Relaxed structures from a DFT study of AlMe3 adsorbed on bare RuAl(110)

They can include metastable forms and reference structures, such as a clean host or a free molecule. Learned potentials proposed many of the starting structures, and made any amorphous part.

A slab (Al33C3H9Ru32), relaxed in r2SCAN+rVV10 with the first 32 atoms held:
77
Lattice="11.9071 0 0 -5.9535 8.4196 0 0 0 27" pbc="T T F"
Al 1.488 0 5
Al 4.465 0 5
Al 7.442 0 5
Al 10.419 0 5
Ru 0 2.105 5
Ru 2.977 2.105 5
Ru 5.954 2.105 5
Ru 8.93 2.105 5
Al -1.488 4.21 5
Al 1.488 4.21 5
Al 4.465 4.21 5
Al 7.442 4.21 5
Ru -2.977 6.315 5
Ru 0 6.315 5
Ru 2.977 6.315 5
Ru 5.954 6.315 5
Ru 0 0 7.105
Ru 2.977 0 7.105
Ru 5.954 0 7.105
Ru 8.93 0 7.105
Al -1.488 2.105 7.105
Al 1.488 2.105 7.105
Al 4.465 2.105 7.105
Al 7.442 2.105 7.105
Ru -2.977 4.21 7.105
Ru 0 4.21 7.105
Ru 2.977 4.21 7.105
Ru 5.954 4.21 7.105
Al -4.465 6.315 7.105
Al -1.488 6.315 7.105
Al 1.488 6.315 7.105
Al 4.465 6.315 7.105
Al 1.486 0.002 9.178
Al 4.466 0.002 9.188
Al 7.441 0 9.179
Al 10.421 0.004 9.188
Ru 0.005 2.119 9.195
Ru 2.973 2.114 9.195
Ru 5.958 2.114 9.187
Ru 8.926 2.11 9.184
Al -1.479 4.212 9.209
Al 4.448 4.212 9.207
Al 7.447 4.212 9.188
Ru -2.979 6.312 9.189
Ru -0.01 6.303 9.187
Ru 2.987 6.307 9.188
Ru 5.954 6.308 9.189
Al 1.496 4.216 9.276
Al 1.482 6.312 11.186
Ru 5.966 0.013 11.273
Ru 8.921 0.011 11.277
Al 1.49 2.143 11.268
Al 4.465 2.071 11.253
Al 7.445 2.113 11.295
Al 10.413 2.081 11.253
Ru 5.955 4.202 11.264
Ru 8.93 4.206 11.277
Al -1.491 6.332 11.278
Al 4.471 6.331 11.28
Al 7.442 6.295 11.29
Ru -5.933 8.416 11.277
Ru -3.002 8.414 11.271
Ru -0.053 4.21 11.483
Ru 3.03 4.226 11.475
Al 1.46 4.827 13.417
H 4.133 3.506 13.459
H -0.775 2.773 13.733
C -0.373 3.783 13.746
C 3.187 3.838 13.899
H -1.14 4.465 14.111
H 2.783 2.953 14.401
H 0.363 6.934 14.454
H 2.118 7.086 14.46
H 0.335 3.692 14.607
H 3.488 4.582 14.643
C 1.294 6.382 14.616
H 1.32 6.089 15.672

A slab (Al33C3H9Ru32), relaxed in r2SCAN+rVV10 with the first 32 atoms held:
77
Lattice="11.9071 0 0 -5.9535 8.4196 0 0 0 27" pbc="T T F"
Al 1.488 0 5
Al 4.465 0 5
Al 7.442 0 5
Al 10.419 0 5
Ru 0 2.105 5
Ru 2.977 2.105 5
Ru 5.954 2.105 5
Ru 8.93 2.105 5
Al -1.488 4.21 5
Al 1.488 4.21 5
Al 4.465 4.21 5
Al 7.442 4.21 5
Ru -2.977 6.315 5
Ru 0 6.315 5
Ru 2.977 6.315 5
Ru 5.954 6.315 5
Ru 0 0 7.105
Ru 2.977 0 7.105
Ru 5.954 0 7.105
Ru 8.93 0 7.105
Al -1.488 2.105 7.105
Al 1.488 2.105 7.105
Al 4.465 2.105 7.105
Al 7.442 2.105 7.105
Ru -2.977 4.21 7.105
Ru 0 4.21 7.105
Ru 2.977 4.21 7.105
Ru 5.954 4.21 7.105
Al -4.465 6.315 7.105
Al -1.488 6.315 7.105
Al 1.488 6.315 7.105
Al 4.465 6.315 7.105
Al 1.485 0.004 9.188
Al 4.468 0 9.179
Al 7.443 0.002 9.188
Al 10.418 0.002 9.177
Ru -0.006 2.119 9.196
Ru 2.981 2.11 9.185
Ru 5.95 2.113 9.186
Ru 8.934 2.115 9.194
Al 1.479 4.212 9.209
Al 4.462 4.212 9.188
Al 7.459 4.212 9.206
Ru -2.988 6.308 9.189
Ru 0.011 6.303 9.187
Ru 2.979 6.311 9.188
Ru 5.952 6.309 9.19
Al -1.494 4.218 9.276
Al -1.482 6.313 11.186
Ru 2.99 0.013 11.27
Ru 5.948 0.011 11.278
Ru 11.878 0.001 11.271
Al -1.499 2.146 11.268
Al 1.494 2.077 11.257
Al 4.468 2.111 11.295
Al 7.445 2.074 11.25
Ru 2.979 4.203 11.278
Ru 5.954 4.202 11.262
Al -4.474 6.34 11.284
Al 1.493 6.324 11.273
Al 4.467 6.293 11.289
Ru 3 8.41 11.278
Ru 0.054 4.205 11.486
Ru 8.874 4.234 11.472
H 7.773 3.536 13.443
Al -1.463 4.827 13.42
H 0.762 2.759 13.737
C 0.367 3.772 13.746
C 8.721 3.843 13.901
H 1.138 4.448 14.111
H 9.104 2.941 14.39
H -0.348 6.937 14.434
H -2.102 7.091 14.469
H -0.343 3.688 14.605
C -1.276 6.386 14.612
H 8.42 4.576 14.657
H -1.284 6.093 15.669

A slab (Al33C3H9Ru32), relaxed in r2SCAN+rVV10 with the first 32 atoms held:
77
Lattice="11.9071 0 0 -5.9535 8.4196 0 0 0 27" pbc="T T F"
Al 1.488 0 5
Al 4.465 0 5
Al 7.442 0 5
Al 10.419 0 5
Ru 0 2.105 5
Ru 2.977 2.105 5
Ru 5.954 2.105 5
Ru 8.93 2.105 5
Al -1.488 4.21 5
Al 1.488 4.21 5
Al 4.465 4.21 5
Al 7.442 4.21 5
Ru -2.977 6.315 5
Ru 0 6.315 5
Ru 2.977 6.315 5
Ru 5.954 6.315 5
Ru 0 0 7.105
Ru 2.977 0 7.105
Ru 5.954 0 7.105
Ru 8.93 0 7.105
Al -1.488 2.105 7.105
Al 1.488 2.105 7.105
Al 4.465 2.105 7.105
Al 7.442 2.105 7.105
Ru -2.977 4.21 7.105
Ru 0 4.21 7.105
Ru 2.977 4.21 7.105
Ru 5.954 4.21 7.105
Al -4.465 6.315 7.105
Al -1.488 6.315 7.105
Al 1.488 6.315 7.105
Al 4.465 6.315 7.105
Ru -0.005 2.091 9.195
Ru 2.981 2.098 9.184
Ru 5.949 2.098 9.185
Ru 8.936 2.092 9.197
Al -1.487 4.208 9.178
Al 1.487 4.207 9.187
Al 4.464 4.21 9.179
Al 7.443 4.207 9.187
Ru -2.975 6.319 9.19
Ru -0.001 6.319 9.189
Ru 2.966 6.326 9.187
Ru 5.964 6.325 9.188
Al -4.477 8.418 9.209
Al -1.488 8.417 9.191
Al 1.5 8.418 9.209
Al 4.465 8.413 9.274
Al 4.463 6.319 11.185
Ru 2.976 0.003 11.272
Ru 5.953 0.006 11.275
Al 1.492 2.129 11.251
Al 4.462 2.097 11.295
Al 7.435 2.135 11.254
Al 10.425 2.067 11.27
Ru -2.951 4.212 11.27
Ru -0.019 4.215 11.276
Ru 2.984 4.199 11.277
Ru 5.94 4.199 11.271
Al -1.488 6.334 11.29
Al 1.486 6.303 11.276
Al 7.447 6.294 11.281
Ru 8.874 0.002 11.491
Ru -5.899 8.412 11.49
Al 4.459 7.842 13.387
H 0.943 1.288 13.713
H 8.068 1.387 13.717
C 0.364 0.37 13.779
C 8.573 0.426 13.768
H -4.958 8.013 14.211
H 1.93 8.11 14.181
H -0.349 0.646 14.589
H 9.293 0.63 14.595
H 5.291 5.724 14.582
H 3.532 5.779 14.603
C 4.433 6.391 14.711
H 4.456 6.756 15.743

A slab (Al33C3H9Ru32), relaxed in r2SCAN+rVV10 with the first 32 atoms held:
77
Lattice="11.9071 0 0 -5.9535 8.4196 0 0 0 27" pbc="T T F"
Al 1.488 0 5
Al 4.465 0 5
Al 7.442 0 5
Al 10.419 0 5
Ru 0 2.105 5
Ru 2.977 2.105 5
Ru 5.954 2.105 5
Ru 8.93 2.105 5
Al -1.488 4.21 5
Al 1.488 4.21 5
Al 4.465 4.21 5
Al 7.442 4.21 5
Ru -2.977 6.315 5
Ru 0 6.315 5
Ru 2.977 6.315 5
Ru 5.954 6.315 5
Ru 0 0 7.105
Ru 2.977 0 7.105
Ru 5.954 0 7.105
Ru 8.93 0 7.105
Al -1.488 2.105 7.105
Al 1.488 2.105 7.105
Al 4.465 2.105 7.105
Al 7.442 2.105 7.105
Ru -2.977 4.21 7.105
Ru 0 4.21 7.105
Ru 2.977 4.21 7.105
Ru 5.954 4.21 7.105
Al -4.465 6.315 7.105
Al -1.488 6.315 7.105
Al 1.488 6.315 7.105
Al 4.465 6.315 7.105
Al 1.486 0 9.206
Al 4.457 0.002 9.174
Al 7.435 0.001 9.205
Al 10.431 -0.001 9.219
Ru 0.006 2.1 9.186
Ru 2.976 2.104 9.194
Ru 5.954 2.113 9.199
Ru 8.925 2.095 9.194
Al -1.49 4.209 9.189
Al 1.491 4.207 9.178
Al 4.461 4.212 9.189
Al 7.445 4.214 9.178
Ru -2.976 6.317 9.194
Ru 0.001 6.309 9.2
Ru 2.969 6.325 9.194
Ru 5.96 6.319 9.186
Al -1.476 2.175 11.238
Al 4.475 6.245 11.236
Ru 3.004 0 11.286
Ru 5.928 0.004 11.308
Al 1.472 2.067 11.296
Al 4.454 2.118 11.301
Al 7.461 2.06 11.288
Ru 0.029 4.229 11.276
Ru 2.946 4.206 11.28
Ru 5.979 4.192 11.271
Ru 8.906 4.217 11.274
Al -4.481 6.348 11.298
Al -1.495 6.305 11.302
Al 1.505 6.369 11.288
Ru 9.033 0.003 11.436
Ru 5.901 8.417 11.385
C 10.311 0.001 13.219
H 5.528 8.41 13.224
Al 7.43 0.013 13.471
H 10.132 0.887 13.835
H 4.162 7.54 13.837
H 7.653 2.577 14.098
H 1.678 5.871 14.111
C 7.312 1.655 14.581
C 1.332 6.796 14.585
H 6.271 1.817 14.881
H 0.285 6.638 14.866
H 7.895 1.523 15.5
H 1.897 6.928 15.515

A slab (Al33C3H9Ru32), relaxed in rev-vdW-DF2 with the first 32 atoms held:
77
Lattice="11.9714 0 0 -5.9857 8.465 0 0 0 27.1458" pbc="T T F"
Al 1.496 0 5.027
Al 4.489 0 5.027
Al 7.482 0 5.027
Al 10.475 0 5.027
Ru 0 2.116 5.027
Ru 2.993 2.116 5.027
Ru 5.986 2.116 5.027
Ru 8.978 2.116 5.027
Al -1.496 4.233 5.027
Al 1.496 4.233 5.027
Al 4.489 4.233 5.027
Al 7.482 4.233 5.027
Ru -2.993 6.349 5.027
Ru 0 6.349 5.027
Ru 2.993 6.349 5.027
Ru 5.986 6.349 5.027
Ru 0 0 7.143
Ru 2.993 0 7.143
Ru 5.986 0 7.143
Ru 8.978 0 7.143
Al -1.496 2.116 7.143
Al 1.496 2.116 7.143
Al 4.489 2.116 7.143
Al 7.482 2.116 7.143
Ru -2.993 4.233 7.143
Ru 0 4.233 7.143
Ru 2.993 4.233 7.143
Ru 5.986 4.233 7.143
Al -4.489 6.349 7.143
Al -1.496 6.349 7.143
Al 1.496 6.349 7.143
Al 4.489 6.349 7.143
Ru -0.004 2.108 9.234
Ru 2.999 2.102 9.244
Ru 5.98 2.102 9.243
Ru 8.983 2.109 9.233
Al -1.497 4.233 9.22
Al 1.498 4.23 9.229
Al 4.491 4.233 9.22
Al 7.48 4.23 9.23
Ru -3.004 6.362 9.236
Ru 0.012 6.362 9.236
Ru 2.993 6.356 9.24
Ru 5.985 6.356 9.238
Al 4.489 8.463 9.231
Al 7.465 -0.001 9.254
Al -4.472 8.464 9.254
Al -1.497 8.459 9.328
Ru 0 0.002 11.315
Ru 8.977 0.001 11.314
Al 1.494 2.144 11.332
Al 4.493 2.083 11.345
Al 7.483 2.141 11.329
Ru -0.013 4.216 11.311
Ru 3.019 4.236 11.311
Ru 5.965 4.238 11.317
Ru 8.987 4.218 11.317
Al -1.496 6.342 11.252
Al 10.473 2.103 11.381
Al 1.497 6.325 11.367
Al 7.482 6.331 11.361
Al 4.488 6.367 11.374
Ru 2.936 -0.001 11.543
Ru 0.057 8.46 11.542
Al -1.497 7.889 13.445
C 2.633 0.446 13.826
C 6.35 0.422 13.83
H 2.112 1.407 13.764
H 6.9 1.367 13.761
H 1.029 8.129 14.266
H -4.038 8.168 14.253
H 3.362 0.673 14.648
H 5.624 0.678 14.646
H -2.399 5.82 14.693
H -0.624 5.812 14.702
C -1.51 6.461 14.804
H -1.513 6.857 15.834

A slab (Al33C3H9Ru32), relaxed in vdW-DF2 with the first 32 atoms held:
77
Lattice="12.2309 0 0 -6.1155 8.6486 0 0 0 27.7344" pbc="T T F"
Al 1.528 0 5.136
Al 4.586 0 5.136
Al 7.644 0 5.136
Al 10.702 0 5.136
Ru 0 2.162 5.136
Ru 3.058 2.162 5.136
Ru 6.116 2.162 5.136
Ru 9.173 2.162 5.136
Al -1.529 4.324 5.136
Al 1.529 4.324 5.136
Al 4.586 4.324 5.136
Al 7.644 4.324 5.136
Ru -3.058 6.487 5.136
Ru 0 6.487 5.136
Ru 3.058 6.487 5.136
Ru 6.116 6.487 5.136
Ru 0 0 7.298
Ru 3.058 0 7.298
Ru 6.116 0 7.298
Ru 9.173 0 7.298
Al -1.528 2.162 7.298
Al 1.529 2.162 7.298
Al 4.586 2.162 7.298
Al 7.644 2.162 7.298
Ru -3.058 4.324 7.298
Ru 0 4.324 7.298
Ru 3.058 4.324 7.298
Ru 6.116 4.324 7.298
Al -4.586 6.487 7.298
Al -1.528 6.487 7.298
Al 1.529 6.487 7.298
Al 4.586 6.487 7.298
Al 7.657 0 9.426
Al 10.684 0.001 9.435
Ru -0.004 2.151 9.432
Ru 3.061 2.15 9.442
Ru 6.116 2.157 9.438
Ru 9.174 2.168 9.431
Al -1.524 4.328 9.422
Al 1.522 4.321 9.431
Al 4.594 4.326 9.422
Al 7.638 4.33 9.43
Ru -3.06 6.501 9.444
Ru 0.004 6.498 9.44
Ru 3.058 6.481 9.432
Ru 6.114 6.499 9.435
Al 1.559 -0.001 9.465
Al 4.568 0 9.483
Ru 12.215 0.005 11.546
Ru 9.143 0.001 11.591
Al 4.588 2.13 11.576
Al 10.691 2.149 11.618
Al 1.528 2.182 11.578
Al 7.639 2.173 11.596
Ru -0.016 4.313 11.568
Ru 3.081 4.322 11.559
Ru 6.099 4.326 11.578
Ru 9.174 4.311 11.56
Al -1.549 6.495 11.562
Al 1.543 6.453 11.609
Al 4.579 6.505 11.614
Al 7.646 6.481 11.589
Ru 0.03 8.615 11.602
Ru 3.038 0.004 11.864
Al -1.497 8.249 13.968
H -4.594 8.528 14.142
C 2.524 0.301 14.184
H 2.455 1.369 14.386
H -2.165 5.749 14.573
H 6.766 0.969 14.707
H 5.358 2.032 14.697
H -0.421 5.98 14.725
C 5.693 1.012 14.911
C -1.392 6.462 14.882
H -3.19 8.496 15.111
H 5.569 0.833 15.988
H -1.5 6.611 15.965
